Relaxed point defects in SiC (P63mc)

Each is one defect in a periodic cell, named by the atoms that it adds and removes. Nearby atoms may have rearranged, and its site needn't be the most stable one. Unless it was free, the lattice is the bulk crystal's, which may come from another functional.

Nb in place of one Si atom (C54NbSi53, charge -1, atomic moments summing to 1.5 μB), loosely relaxed in r2SCAN:
108
Lattice="9.2355 0 0 4.6177 7.9982 0 0 0 15.1058" pbc="T T T"
Si 1.585 2.69 0.006
Si 7.64 2.687 0.002
Si 9.23 5.321 -0.001
Si 4.61 7.938 -0.001
Si 7.686 7.996 -0.001
C 3.09 1.77 0.65
C 6.141 1.766 0.65
C 9.233 1.776 0.56
C 4.615 4.441 0.615
C 7.692 4.455 0.647
C 10.776 4.456 0.649
C 6.166 7.1 0.646
C 9.231 7.105 0.629
C 12.297 7.101 0.648
Si 3.085 1.774 2.519
Si 6.153 1.774 2.519
Si 9.236 1.778 2.478
Si 4.619 4.444 2.504
Si 7.697 4.449 2.518
Si 10.775 4.451 2.519
Si 6.162 7.108 2.518
Si 9.235 7.109 2.516
Si 12.309 7.108 2.518
C 1.538 0.895 3.132
C 7.705 0.895 3.132
C 3.084 3.559 3.14
C 6.159 3.559 3.14
C 9.239 3.553 3.132
C 4.621 6.222 3.14
C 4.621 0.89 3.151
C 7.7 6.224 3.15
C 10.777 6.225 3.15
Si 1.543 0.895 5.023
Si 4.625 0.891 5.029
Si 7.706 0.896 5.023
Si 3.086 3.561 5.026
Si 6.163 3.561 5.027
Si 9.242 3.558 5.023
Si 4.625 6.226 5.027
Si 7.705 6.228 5.03
Si 10.779 6.229 5.029
C 0.009 0.008 5.648
C 3.088 0.009 5.645
C 6.168 0.009 5.646
C 1.55 2.675 5.646
C 7.705 2.675 5.649
C 9.245 5.34 5.645
C 4.627 2.674 5.651
C 3.088 5.341 5.651
C 6.167 5.34 5.653
Si 0.006 0.009 7.547
Si 3.082 0.005 7.538
Si 6.163 0.005 7.539
Si 1.541 2.668 7.544
Si 4.623 2.668 7.547
Si 7.706 2.669 7.547
Si 3.082 5.338 7.547
Si 6.164 5.337 7.549
Si 9.24 5.335 7.538
C 1.553 0.885 8.161
C 4.62 0.886 8.169
C 7.69 0.886 8.159
C 3.08 3.556 8.173
C 6.159 3.556 8.173
C 9.239 3.57 8.161
C 4.62 6.223 8.174
C 7.701 6.225 8.17
C 10.773 6.225 8.169
Si 1.523 0.895 10.061
Si 4.618 0.888 10.062
Si 7.715 0.899 10.061
Si 9.234 3.537 10.061
Si 3.079 3.555 10.067
Si 6.158 3.553 10.068
Si 4.617 6.222 10.068
Si 7.694 6.219 10.062
Si 10.776 6.221 10.062
C 9.235 1.774 10.585
C 3.078 1.774 10.68
C 6.154 1.773 10.681
C 4.616 4.441 10.696
C 7.692 4.442 10.687
C 10.773 4.442 10.681
C 6.155 7.104 10.686
C 9.231 7.105 10.688
C 12.309 7.107 10.682
Si 3.101 1.778 12.572
Si 6.129 1.778 12.574
Si 4.615 4.44 12.592
Si 7.665 4.449 12.58
Si 10.79 4.459 12.573
Si 6.146 7.078 12.58
Si 9.229 7.104 12.583
Si 12.305 7.082 12.575
Nb 9.248 1.788 12.801
C 4.61 2.651 13.203
C 6.159 5.331 13.203
C 9.226 5.317 13.208
C 12.298 5.331 13.202
C 7.681 7.992 13.208
C 10.765 7.989 13.208
C 1.752 2.785 13.286
C 7.473 2.773 13.285
C 4.602 7.75 13.282
Si 4.614 2.655 15.093
Si 6.155 5.33 15.09
Si 12.304 5.333 15.092
Si 10.769 7.994 15.104

Nb in place of one Si atom (C54NbSi53, charge -3), relaxed in r2SCAN:
108
Lattice="9.2355 0 0 4.6177 7.9982 0 0 0 15.1058" pbc="T T T"
Si 4.613 2.652 0.016
Si 7.691 2.685 0.021
Si 10.763 2.678 0.006
Si 3.074 5.325 0.029
Si 6.165 5.321 0.035
Si 9.226 5.319 0.004
Si 7.689 7.972 0.011
Si 10.773 7.979 0.02
C 3.07 1.77 0.632
C 6.157 1.774 0.632
C 4.619 4.432 0.634
C 7.699 4.448 0.639
C 10.774 4.445 0.638
C 9.233 7.104 0.639
C 9.231 1.956 0.729
C 6.265 7.025 0.722
C 12.216 7.036 0.703
Si 3.083 1.785 2.524
Si 6.161 1.782 2.519
Si 4.619 4.451 2.518
Si 7.699 4.459 2.526
Si 10.785 4.464 2.531
Si 6.159 7.095 2.543
Si 9.245 7.119 2.534
Si 12.311 7.1 2.529
Si 9.229 1.802 2.556
C 6.167 3.567 3.15
C 1.545 0.9 3.162
C 4.622 0.903 3.15
C 7.699 0.896 3.16
C 3.081 3.566 3.15
C 9.246 3.587 3.185
C 4.621 6.221 3.166
C 7.718 6.235 3.182
C 10.77 6.235 3.176
Si 1.558 0.907 5.04
Si 4.627 0.901 5.032
Si 7.702 0.905 5.036
Si 3.085 3.57 5.032
Si 6.169 3.571 5.032
Si 4.627 6.231 5.039
Si 7.721 6.238 5.049
Si 10.775 6.234 5.043
Si 9.252 3.583 5.051
C 0.014 0.019 5.663
C 3.095 0.021 5.673
C 6.171 0.02 5.671
C 1.555 2.684 5.672
C 4.633 2.685 5.666
C 7.711 2.686 5.666
C 3.091 5.35 5.67
C 6.174 5.35 5.666
C 9.25 5.351 5.685
Si 0.009 0.013 7.556
Si 3.081 0.008 7.567
Si 6.166 0.011 7.563
Si 4.627 2.68 7.564
Si 7.707 2.681 7.558
Si 10.775 2.676 7.567
Si 3.086 5.343 7.562
Si 6.168 5.345 7.558
Si 9.237 5.34 7.566
C 1.543 0.897 8.178
C 4.623 0.897 8.19
C 7.7 0.9 8.186
C 3.082 3.562 8.191
C 6.162 3.565 8.195
C 9.237 3.568 8.178
C 4.622 6.229 8.185
C 7.703 6.227 8.178
C 10.774 6.225 8.177
Si 1.548 0.89 10.062
Si 4.612 0.88 10.083
Si 7.69 0.882 10.08
Si 3.072 3.547 10.085
Si 6.151 3.548 10.089
Si 9.243 3.566 10.057
Si 4.612 6.212 10.08
Si 7.714 6.216 10.056
Si 10.753 6.206 10.06
C 3.074 1.767 10.703
C 6.152 1.765 10.701
C 9.234 1.79 10.662
C 4.612 4.431 10.703
C 7.694 4.434 10.698
C 10.769 4.436 10.7
C 6.173 7.09 10.66
C 9.231 7.099 10.701
C 12.286 7.085 10.651
Si 9.207 1.757 12.547
Si 6.144 7.064 12.543
Si 12.287 7.073 12.526
Si 3.067 1.754 12.594
Si 6.154 1.75 12.593
Si 4.609 4.427 12.596
Si 7.679 4.418 12.592
Si 10.769 4.424 12.59
Si 9.226 7.09 12.593
C 13.822 7.951 12.933
C 4.604 2.637 13.221
C 7.686 2.637 13.22
C 10.752 2.632 13.208
C 6.147 5.306 13.227
C 9.221 5.304 13.212
C 12.298 5.307 13.224
C 7.672 7.965 13.212
C 10.762 7.965 13.22
Nb 9.259 0.062 14.989

Nb in place of one Si atom (C54NbSi53, charge -2, atomic moments summing to 1.2 μB), loosely relaxed in r2SCAN:
108
Lattice="9.2355 0 0 4.6177 7.9982 0 0 0 15.1058" pbc="T T T"
Si 1.586 2.685 0.005
Si 7.644 2.681 -0.001
Si 9.234 5.318 -0.001
C 3.093 1.767 0.644
C 6.142 1.762 0.645
C 9.235 1.771 0.559
C 4.617 4.437 0.609
C 7.694 4.451 0.642
C 10.779 4.452 0.644
C 6.169 7.096 0.641
C 9.234 7.103 0.624
C 12.299 7.096 0.644
Si 3.084 1.776 2.513
Si 6.156 1.778 2.514
Si 9.239 1.782 2.476
Si 4.622 4.448 2.497
Si 7.701 4.453 2.513
Si 10.774 4.453 2.513
Si 6.166 7.113 2.513
Si 9.235 7.111 2.51
Si 12.312 7.113 2.514
C 1.539 0.9 3.129
C 4.623 0.895 3.146
C 7.706 0.901 3.129
C 3.086 3.564 3.134
C 6.16 3.565 3.134
C 9.241 3.558 3.131
C 4.623 6.228 3.133
C 7.701 6.229 3.145
C 10.779 6.23 3.145
Si 1.546 0.9 5.017
Si 4.629 0.897 5.022
Si 7.708 0.901 5.017
Si 3.09 3.567 5.02
Si 6.167 3.565 5.019
Si 9.244 3.564 5.018
Si 4.627 6.233 5.019
Si 7.706 6.232 5.021
Si 10.784 6.234 5.022
C 0.013 0.013 5.647
C 3.092 0.014 5.639
C 6.17 0.014 5.642
C 1.554 2.681 5.642
C 4.631 2.68 5.648
C 7.708 2.68 5.646
C 3.092 5.347 5.648
C 6.169 5.346 5.649
C 9.249 5.347 5.64
Si 0.009 0.012 7.546
Si 3.088 0.006 7.531
Si 6.163 0.004 7.534
Si 1.544 2.67 7.54
Si 4.624 2.669 7.544
Si 7.71 2.669 7.544
Si 3.084 5.338 7.545
Si 6.166 5.338 7.546
Si 9.244 5.339 7.532
C 1.559 0.884 8.156
C 4.623 0.886 8.166
C 7.69 0.884 8.155
C 3.082 3.555 8.17
C 6.164 3.555 8.168
C 9.242 3.572 8.157
C 4.623 6.224 8.169
C 7.704 6.224 8.165
C 10.776 6.224 8.165
Si 1.522 0.89 10.058
Si 4.621 0.886 10.058
Si 7.717 0.895 10.056
Si 6.16 3.55 10.062
Si 9.233 3.533 10.061
Si 3.081 3.553 10.064
Si 4.618 6.22 10.064
Si 7.693 6.215 10.058
Si 10.778 6.218 10.057
C 9.235 1.769 10.568
C 3.078 1.77 10.677
C 6.154 1.769 10.677
C 4.617 4.437 10.691
C 7.692 4.439 10.682
C 10.774 4.438 10.677
C 6.157 7.1 10.681
C 9.232 7.101 10.683
C 12.309 7.102 10.677
Si 3.097 1.771 12.569
Si 6.133 1.772 12.57
Si 4.615 4.436 12.587
Si 7.671 4.44 12.574
Si 10.786 4.447 12.569
Si 6.148 7.072 12.574
Si 9.23 7.097 12.58
Si 12.308 7.076 12.569
Nb 9.242 1.774 12.779
C 4.611 2.642 13.195
C 6.162 5.322 13.195
C 9.227 5.312 13.205
C 12.296 5.323 13.194
C 7.683 7.984 13.203
C 10.767 7.982 13.202
C 1.747 2.775 13.285
C 7.474 2.768 13.284
C 4.605 7.737 13.281
Si 4.616 2.65 15.088
Si 6.157 5.325 15.084
Si 12.305 5.328 15.086
Si 4.612 7.934 15.101
Si 7.69 7.993 15.103
Si 10.771 7.989 15.1

Nb in place of one Si atom (C54NbSi53, atomic moments summing to 0.8 μB), loosely relaxed in r2SCAN:
108
Lattice="9.2355 0 0 4.6177 7.9982 0 0 0 15.1058" pbc="T T T"
Si 1.576 2.684 0.027
Si 7.644 2.679 0.025
Si 9.227 5.322 0.001
Si 4.606 7.944 0.023
Si 7.687 7.991 0.001
Si 10.765 7.989 0.001
C 3.085 1.766 0.645
C 6.139 1.764 0.648
C 9.231 1.774 0.576
C 4.612 4.438 0.622
C 7.69 4.449 0.644
C 10.77 4.451 0.644
C 6.161 7.099 0.644
C 9.228 7.103 0.628
C 12.295 7.098 0.648
Si 3.084 1.775 2.525
Si 6.151 1.774 2.526
Si 9.237 1.778 2.501
Si 4.617 4.443 2.514
Si 7.694 4.447 2.524
Si 10.775 4.449 2.524
Si 6.16 7.106 2.524
Si 9.234 7.108 2.518
Si 12.309 7.106 2.525
C 1.54 0.892 3.134
C 4.62 0.887 3.15
C 7.702 0.893 3.133
C 3.082 3.557 3.142
C 6.158 3.557 3.143
C 9.238 3.555 3.134
C 4.62 6.221 3.142
C 7.699 6.223 3.147
C 10.775 6.225 3.149
Si 1.545 0.895 5.026
Si 4.624 0.893 5.031
Si 7.706 0.896 5.025
Si 3.086 3.561 5.03
Si 6.162 3.561 5.031
Si 9.241 3.56 5.026
Si 4.624 6.225 5.03
Si 7.702 6.226 5.03
Si 10.781 6.228 5.03
C 0.01 0.008 5.647
C 3.088 0.007 5.646
C 6.169 0.01 5.647
C 1.549 2.675 5.645
C 7.705 2.675 5.647
C 9.245 5.343 5.644
C 4.627 2.674 5.654
C 3.087 5.34 5.654
C 6.166 5.34 5.654
Si 0.009 0.005 7.54
Si 3.089 0.003 7.536
Si 6.164 0.006 7.538
Si 1.546 2.673 7.538
Si 4.624 2.671 7.547
Si 7.703 2.674 7.54
Si 3.085 5.338 7.547
Si 6.162 5.337 7.547
Si 9.242 5.344 7.535
C 9.241 3.573 8.15
C 1.554 0.888 8.152
C 4.624 0.889 8.17
C 7.698 0.891 8.16
C 3.082 3.558 8.177
C 6.161 3.557 8.178
C 4.621 6.225 8.178
C 7.7 6.225 8.174
C 10.778 6.228 8.171
Si 1.544 0.882 10.039
Si 7.702 0.891 10.048
Si 9.233 3.566 10.036
Si 4.621 0.884 10.055
Si 3.079 3.554 10.064
Si 6.156 3.552 10.066
Si 4.616 6.221 10.066
Si 7.694 6.22 10.061
Si 10.774 6.225 10.057
C 9.247 1.787 10.567
C 3.081 1.769 10.684
C 6.156 1.769 10.686
C 4.614 4.44 10.694
C 7.692 4.441 10.69
C 10.772 4.448 10.685
C 6.153 7.107 10.691
C 9.231 7.105 10.691
C 12.31 7.111 10.687
Si 3.123 1.764 12.569
Si 6.12 1.763 12.573
Si 4.613 4.438 12.584
Si 7.666 4.451 12.578
Si 10.792 4.481 12.57
Si 6.147 7.082 12.579
Si 9.222 7.096 12.582
Si 12.294 7.085 12.575
Nb 9.273 1.817 12.706
C 4.616 2.656 13.209
C 6.148 5.327 13.21
C 9.223 5.309 13.207
C 12.309 5.333 13.209
C 7.679 7.989 13.208
C 10.756 7.982 13.207
C 7.509 2.729 13.281
C 1.735 2.769 13.275
C 4.587 7.813 13.28
Si 4.612 2.655 15.103
Si 6.151 5.326 15.103
Si 12.305 5.328 15.103

Nb in place of one Si atom (C114NbSi113, charge +1), relaxed in r2SCAN:
228
Lattice="10.7747 7.9982 0 -1.5392 13.3303 0 3.0785 0 15.1058" pbc="T T T"
Si 1.551 2.668 0.001
Si 0.007 5.342 0
Si 6.153 5.324 0
Si 4.614 7.997 0.003
Si 7.697 7.958 0.036
Si 3.07 10.667 0
Si 6.122 10.687 0.036
Si 9.273 10.687 0.038
Si -1.534 13.328 0.003
Si 1.539 13.332 -0.001
Si 4.612 13.341 0.001
Si 7.697 13.337 0.003
Si 3.08 15.999 0
Si 6.158 15.997 -0.001
Si 7.701 18.653 0
C 0.014 1.774 0.639
C 1.541 4.445 0.627
C 4.616 4.444 0.631
C 0.004 7.114 0.63
C 3.078 7.111 0.63
C 6.148 7.103 0.639
C 9.246 7.102 0.638
C 1.538 9.778 0.63
C 4.607 9.773 0.639
C 7.697 9.777 0.589
C 0.002 12.441 0.629
C 3.079 12.443 0.627
C 6.155 12.456 0.639
C 9.239 12.456 0.639
C 1.544 15.108 0.63
C 4.619 15.113 0.63
C 7.698 15.111 0.629
C 6.158 17.774 0.627
C 9.238 17.771 0.63
Si 1.541 4.445 2.517
Si 4.618 4.444 2.519
Si 0.002 7.113 2.518
Si 3.077 7.11 2.519
Si 6.154 7.105 2.526
Si 9.242 7.104 2.526
Si 1.54 9.776 2.519
Si 4.612 9.777 2.526
Si 7.698 9.778 2.513
Si 10.783 9.776 2.526
Si 0.005 12.44 2.518
Si 3.08 12.444 2.517
Si 9.239 12.45 2.526
Si 6.155 12.451 2.526
Si 1.543 15.109 2.518
Si 4.619 15.112 2.519
Si 7.698 15.113 2.518
Si 6.158 17.774 2.518
Si 9.239 17.773 2.518
C 1.545 0.887 3.144
C 3.08 3.556 3.142
C 1.54 6.221 3.142
C 4.616 6.221 3.146
C 7.698 6.221 3.144
C 0.002 8.888 3.145
C 3.078 8.886 3.146
C 6.159 8.889 3.136
C 9.236 8.888 3.136
C 1.543 11.553 3.142
C 4.619 11.555 3.145
C 7.697 11.554 3.137
C 10.776 11.555 3.143
C 3.082 14.22 3.142
C 6.159 14.226 3.146
C 9.236 14.225 3.145
C 4.619 16.888 3.143
C 7.698 16.888 3.143
C 9.241 19.55 3.145
Si 1.544 0.89 5.03
Si 3.082 3.557 5.03
Si 1.542 6.222 5.03
Si 4.62 6.222 5.033
Si 7.699 6.22 5.031
Si 0.003 8.888 5.032
Si 3.08 8.888 5.033
Si 6.16 8.891 5.028
Si 9.237 8.889 5.028
Si 1.543 11.553 5.03
Si 4.618 11.557 5.032
Si 7.698 11.555 5.029
Si 10.778 11.556 5.03
Si 3.082 14.222 5.029
Si 6.159 14.224 5.033
Si 9.237 14.223 5.032
Si 4.62 16.888 5.031
Si 7.699 16.887 5.031
Si 9.241 19.551 5.032
C 7.698 7.999 5.649
C 1.542 2.668 5.653
C 4.62 2.669 5.654
C 3.081 5.334 5.655
C 6.16 5.334 5.655
C 1.542 7.999 5.656
C 4.622 8.001 5.652
C 10.777 8 5.65
C 0.004 10.665 5.656
C 3.082 10.666 5.656
C 6.159 10.667 5.653
C 9.238 10.666 5.65
C 1.545 13.33 5.651
C 4.621 13.333 5.655
C 7.698 13.332 5.653
C 10.777 13.334 5.651
C 6.16 16 5.656
C 9.238 15.999 5.656
C 7.7 18.665 5.655
Si 1.545 2.669 7.542
Si 4.622 2.668 7.546
Si 3.083 5.334 7.547
Si 6.159 5.332 7.546
Si 1.543 8 7.547
Si 4.619 8 7.545
Si 7.692 7.996 7.539
Si 10.777 7.995 7.541
Si 3.082 10.665 7.547
Si 6.157 10.667 7.545
Si 9.234 10.668 7.541
Si 1.549 13.327 7.54
Si 4.622 13.333 7.546
Si 7.697 13.333 7.545
Si 10.777 13.34 7.54
Si 6.159 15.999 7.547
Si 9.237 15.999 7.547
Si 7.699 18.662 7.547
Si 10.778 18.661 7.547
C 3.08 3.556 8.18
C 6.159 3.556 8.179
C 1.542 6.222 8.177
C 4.621 6.223 8.178
C 7.698 6.222 8.177
C 3.081 8.888 8.177
C 6.158 8.89 8.175
C 9.231 8.885 8.165
C 12.322 8.884 8.166
C 1.542 11.553 8.178
C 4.62 11.556 8.179
C 7.698 11.555 8.178
C 10.777 11.561 8.166
C 3.081 14.221 8.177
C 6.16 14.221 8.178
C 9.237 14.221 8.177
C 7.698 16.887 8.179
C 10.777 16.885 8.18
C 9.238 19.553 8.179
Si 9.21 8.873 10.042
Si 12.342 8.873 10.042
Si 10.776 11.585 10.042
Si 3.086 3.559 10.063
Si 6.159 3.555 10.064
Si 1.544 6.232 10.061
Si 4.62 6.223 10.064
Si 7.691 6.216 10.061
Si 3.081 8.888 10.062
Si 6.149 8.886 10.06
Si 1.548 11.547 10.061
Si 4.619 11.555 10.064
Si 7.691 11.558 10.062
Si 3.089 14.218 10.061
Si 6.16 14.222 10.063
Si 9.235 14.23 10.061
Si 7.697 16.887 10.064
Si 10.777 16.885 10.065
Si 9.237 19.545 10.063
C 10.776 9.777 10.598
C 3.085 1.778 10.692
C 4.62 4.446 10.694
C 7.696 4.443 10.693
C 3.083 7.113 10.692
C 6.158 7.111 10.693
C 9.234 7.106 10.691
C 1.542 9.774 10.693
C 4.617 9.779 10.692
C 7.692 9.777 10.691
C 3.08 12.443 10.694
C 6.157 12.445 10.694
C 9.234 12.448 10.692
C 12.318 12.448 10.692
C 4.622 15.109 10.694
C 7.697 15.112 10.693
C 10.777 15.108 10.694
C 9.237 17.773 10.694
C 10.779 20.436 10.692
Si 3.135 1.771 12.575
Si 4.625 4.448 12.58
Si 7.688 4.436 12.58
Si 3.087 7.123 12.579
Si 6.149 7.107 12.58
Si 9.202 7.067 12.574
Si 1.547 9.764 12.58
Si 4.606 9.777 12.579
Si 7.642 9.768 12.574
Nb 10.778 9.778 12.649
Si 3.085 12.437 12.581
Si 6.15 12.447 12.581
Si 9.214 12.493 12.575
Si 12.337 12.494 12.575
Si 4.632 15.106 12.58
Si 7.693 15.122 12.58
Si 10.777 15.116 12.581
Si 9.236 17.766 12.581
Si 10.807 20.396 12.575
C 4.645 2.668 13.21
C 6.158 5.334 13.209
C 9.225 5.31 13.21
C 3.095 5.354 13.21
C 4.62 8.006 13.209
C 7.693 7.997 13.212
C 3.073 10.665 13.209
C 6.133 10.668 13.209
C 1.541 13.329 13.211
C 4.616 13.332 13.21
C 10.775 13.333 13.211
C 7.68 13.353 13.21
C 6.159 15.999 13.211
C 9.237 15.995 13.21
C 12.319 15.993 13.209
C 10.785 18.638 13.21
C 10.774 7.84 13.258
C 9.098 10.744 13.258
C 12.455 10.746 13.259
Si 6.158 5.334 15.104
Si 4.619 8.003 15.104
Si 3.077 10.663 15.104
Si 12.318 15.996 15.104

Nb in place of one Si atom (C54NbSi53, charge +1), loosely relaxed in HSE06:
108
Lattice="9.2355 0 0 4.6177 7.9982 0 0 0 15.1058" pbc="T T T"
Si 1.572 2.683 0.044
Si 4.615 2.661 0.004
Si 7.659 2.677 0.039
Si 6.151 5.327 0.002
Si 9.23 5.328 0.006
Si 12.31 5.33 0.003
Si 4.61 7.959 0.038
Si 7.692 7.992 0.007
Si 10.767 7.992 0.004
C 3.086 1.77 0.64
C 6.147 1.768 0.639
C 9.236 1.777 0.59
C 4.615 4.441 0.624
C 7.693 4.449 0.636
C 10.773 4.453 0.64
C 6.16 7.102 0.636
C 9.232 7.106 0.629
C 12.302 7.104 0.639
Si 3.084 1.777 2.529
Si 6.155 1.777 2.528
Si 9.238 1.779 2.517
Si 4.619 4.444 2.519
Si 7.695 4.447 2.527
Si 10.777 4.449 2.53
Si 6.159 7.108 2.527
Si 9.236 7.11 2.523
Si 12.313 7.109 2.528
C 1.542 0.892 3.137
C 4.622 0.89 3.145
C 7.702 0.893 3.137
C 3.083 3.558 3.142
C 6.159 3.558 3.142
C 9.239 3.556 3.137
C 4.621 6.222 3.142
C 7.699 6.224 3.144
C 10.778 6.225 3.145
Si 1.544 0.894 5.03
Si 4.624 0.893 5.03
Si 7.704 0.894 5.029
Si 3.085 3.56 5.031
Si 6.162 3.56 5.032
Si 9.241 3.559 5.03
Si 4.623 6.225 5.032
Si 7.701 6.225 5.03
Si 10.781 6.226 5.03
C 3.088 0.007 5.647
C 6.166 0.008 5.648
C 9.244 5.34 5.648
C 0.009 0.007 5.65
C 1.548 2.674 5.65
C 4.626 2.673 5.652
C 7.705 2.674 5.65
C 3.087 5.34 5.653
C 6.166 5.34 5.653
Si 0.005 0.001 7.539
Si 3.087 0.001 7.535
Si 6.16 0.003 7.535
Si 1.546 2.672 7.538
Si 4.623 2.671 7.542
Si 7.699 2.672 7.538
Si 3.084 5.336 7.542
Si 6.161 5.336 7.543
Si 9.24 5.341 7.535
C 1.548 0.887 8.161
C 4.621 0.89 8.171
C 7.695 0.888 8.162
C 3.081 3.557 8.177
C 6.159 3.557 8.178
C 9.237 3.564 8.162
C 4.62 6.223 8.178
C 7.699 6.223 8.174
C 10.777 6.224 8.172
Si 1.563 0.875 10.033
Si 7.675 0.877 10.035
Si 9.236 3.582 10.034
Si 4.618 0.884 10.052
Si 3.081 3.556 10.058
Si 6.154 3.554 10.059
Si 4.616 6.218 10.059
Si 7.698 6.222 10.054
Si 10.772 6.224 10.053
C 9.236 1.777 10.599
C 3.078 1.773 10.688
C 6.153 1.772 10.689
C 4.614 4.441 10.693
C 7.693 4.442 10.691
C 10.772 4.444 10.689
C 6.154 7.107 10.692
C 9.232 7.106 10.693
C 12.309 7.108 10.69
Si 3.117 1.762 12.569
Si 6.115 1.759 12.571
Nb 9.247 1.786 12.645
Si 4.614 4.439 12.578
Si 7.674 4.473 12.573
Si 10.784 4.482 12.57
Si 6.173 7.074 12.574
Si 9.227 7.102 12.58
Si 12.281 7.08 12.573
C 4.613 2.662 13.211
C 3.075 5.327 13.211
C 6.148 5.325 13.21
C 9.225 5.318 13.21
C 7.684 7.991 13.21
C 10.761 7.987 13.209
C 1.671 2.736 13.26
C 7.561 2.715 13.256
C 4.597 7.856 13.256

Nb in place of one Si atom (C54NbSi53, atomic moments summing to 0.8 μB), loosely relaxed in HSE06:
108
Lattice="9.2355 0 0 4.6177 7.9982 0 0 0 15.1058" pbc="T T T"
Si 1.571 2.681 0.02
Si 7.645 2.678 0.022
Si 9.227 5.321 0.002
Si 4.605 7.945 0.019
Si 7.686 7.991 0.001
Si 10.765 7.989 0.002
C 3.083 1.768 0.642
C 6.138 1.765 0.647
C 9.23 1.773 0.576
C 4.612 4.439 0.618
C 7.688 4.448 0.641
C 10.772 4.449 0.642
C 6.159 7.098 0.642
C 9.227 7.102 0.63
C 12.296 7.097 0.648
Si 3.082 1.774 2.523
Si 6.151 1.773 2.525
Si 9.236 1.778 2.5
Si 4.617 4.443 2.511
Si 7.694 4.447 2.522
Si 10.774 4.448 2.524
Si 6.16 7.105 2.523
Si 9.234 7.108 2.52
Si 12.307 7.106 2.525
C 1.538 0.892 3.136
C 4.619 0.888 3.15
C 7.702 0.893 3.137
C 3.082 3.557 3.141
C 6.157 3.556 3.141
C 9.237 3.555 3.136
C 4.619 6.221 3.142
C 7.699 6.223 3.148
C 10.774 6.223 3.151
Si 1.545 0.896 5.028
Si 4.625 0.893 5.031
Si 7.706 0.897 5.029
Si 3.086 3.561 5.03
Si 6.163 3.561 5.03
Si 9.243 3.56 5.028
Si 4.625 6.226 5.03
Si 7.703 6.227 5.03
Si 10.78 6.228 5.032
C 3.089 0.008 5.646
C 6.169 0.009 5.648
C 1.55 2.675 5.65
C 9.244 5.343 5.646
C 0.011 0.008 5.651
C 4.628 2.674 5.653
C 7.706 2.677 5.65
C 3.088 5.341 5.653
C 6.167 5.34 5.654
Si 0.009 0.008 7.544
Si 3.088 0.004 7.535
Si 6.167 0.007 7.538
Si 1.545 2.671 7.543
Si 4.624 2.67 7.545
Si 7.707 2.673 7.544
Si 3.084 5.339 7.546
Si 6.163 5.338 7.547
Si 9.242 5.343 7.536
C 1.557 0.886 8.158
C 4.624 0.888 8.169
C 7.697 0.891 8.166
C 3.083 3.558 8.174
C 6.161 3.557 8.175
C 9.241 3.575 8.157
C 4.621 6.225 8.176
C 7.7 6.226 8.174
C 10.777 6.228 8.17
Si 1.541 0.887 10.044
Si 9.235 3.562 10.042
Si 4.624 0.886 10.055
Si 7.71 0.896 10.054
Si 3.08 3.555 10.062
Si 6.157 3.552 10.063
Si 4.616 6.222 10.065
Si 7.694 6.221 10.063
Si 10.777 6.228 10.056
C 9.25 1.79 10.592
C 3.084 1.771 10.68
C 6.159 1.771 10.685
C 4.616 4.441 10.693
C 7.692 4.44 10.69
C 10.774 4.45 10.681
C 6.152 7.108 10.69
C 9.232 7.106 10.689
C 12.312 7.114 10.687
Si 3.117 1.762 12.567
Si 6.122 1.761 12.573
Si 4.612 4.439 12.584
Si 7.671 4.444 12.579
Si 10.785 4.475 12.568
Si 6.143 7.087 12.58
Si 9.22 7.097 12.58
Si 12.293 7.086 12.576
Nb 9.276 1.816 12.708
C 4.613 2.653 13.202
C 6.153 5.327 13.201
C 9.222 5.311 13.21
C 12.302 5.33 13.202
C 7.677 7.988 13.209
C 10.754 7.98 13.21
C 7.522 2.717 13.277
C 1.72 2.76 13.265
C 4.583 7.829 13.276
Si 4.611 2.655 15.097
Si 6.151 5.327 15.096
Si 12.304 5.329 15.097
